Crystal record: TiAu9 (C2/m)

The starting structure is a guess, made by putting other elements into another crystal's structure, and relaxing or resizing it with learned potentials.

We optimised the atoms and lattice with plane-wave r2SCAN in VASP, keeping the symmetry. For comparison we relaxed it with PBEsol (VASP) and the machine-learned potential MACE-MPA-0.

Computing times, on virtual CPUs of a shared Intel Xeon server
Method | k-points | One run
r2SCAN (VASP) | 9×9×4 | not given
r2SCAN (GPAW) | 9×9×4 | 9.6 min on 8 CPUs
PBEsol (VASP) | 9×9×4 | not given
MACE-MPA-0 | n/a | under 1 s on 1 CPU
PBEsol+DMFT (w2dynamics) | 10×10×4 | not given
One run is the wall time to compute the 10-atom cell from scratch, at fixed geometry with those k-points, plus any analysis of its bands, orbitals and charges, which differs between methods. DMFT's k-points and times are for primitive cells, which can have fewer atoms, and one run covers its bands and all the iterations of its loop.

The density of states is a broadened average over interpolated bands, and can be 20% or more from the value at the Fermi level itself.

Formation energy (eV/atom): r2SCAN gives −0.139, PBEsol gives −0.147, MACE-MPA-0 gives −0.118
Volume per atom (Å³): r2SCAN gives 17.34, PBEsol gives 16.80, MACE-MPA-0 gives 17.83
Bulk modulus (GPa): MACE-MPA-0 gives 133
Density of states within 0.4 eV of E_F (states/eV per atom): r2SCAN gives 0.43, PBEsol gives 0.46

It has no band gap in r2SCAN, and the states at the Fermi level are mainly Ti d and Au d. Dynamical mean-field theory (PBEsol+DMFT in w2dynamics; U = 3.7 eV and J = 0.57 eV on Ti d) describes the paramagnet at 600 K. Such results depend on U and J. The paramagnet is a Fermi liquid. It has a mass enhancement of 1.2 and no large unscreened d moment.

At 0 K, MACE-MPA-0 finds no imaginary vibration in a supercell of 40 atoms.

The crystal is monoclinic (C2/m). Its primitive cell in POSCAR format:
TiAu9
1.0
4.573 -2.0324 -0.008
4.573 2.0324 -0.008
-0.2659 0 9.3303
Ti Au
1 9
Direct
0 0 0
0.5 0.5 0.5
0.1023 0.1023 0.2934
0.8977 0.8977 0.7066
0.1999 0.1999 0.5998
0.8001 0.8001 0.4002
0.2978 0.2978 0.906
0.7022 0.7022 0.094
0.4095 0.4095 0.1943
0.5905 0.5905 0.8057